Relaxed surfaces of BaBr2Ag2O2 (I4/mmm)

Miller indices refer to the conventional cell with roughly a = 4.0 Å, c = 17.9 Å. A slab's termination, or an adsorbate's site, needn't be the most stable one. Unless it was free, the lattice is the bulk crystal's, which may come from another functional.

A (001) slab (4 Ag, 2 Ba, 4 Br and 4 O atoms), relaxed in r2SCAN+rVV10:
14
Lattice="3.8723 0 0 0 3.8723 0 0 0 32.2533" pbc="T T F"
Br 0 0 7.813
Ag 1.936 1.936 8.122
O 1.936 1.936 10.538
Ba 0 0 11.272
O 1.936 1.936 12.058
Ag 1.936 1.936 14.541
Br 0 0 14.659
Br 1.936 1.936 17.594
Ag 0 0 17.712
O 0 0 20.196
Ba 1.936 1.936 20.981
O 0 0 21.715
Ag 0 0 24.132
Br 1.936 1.936 24.44
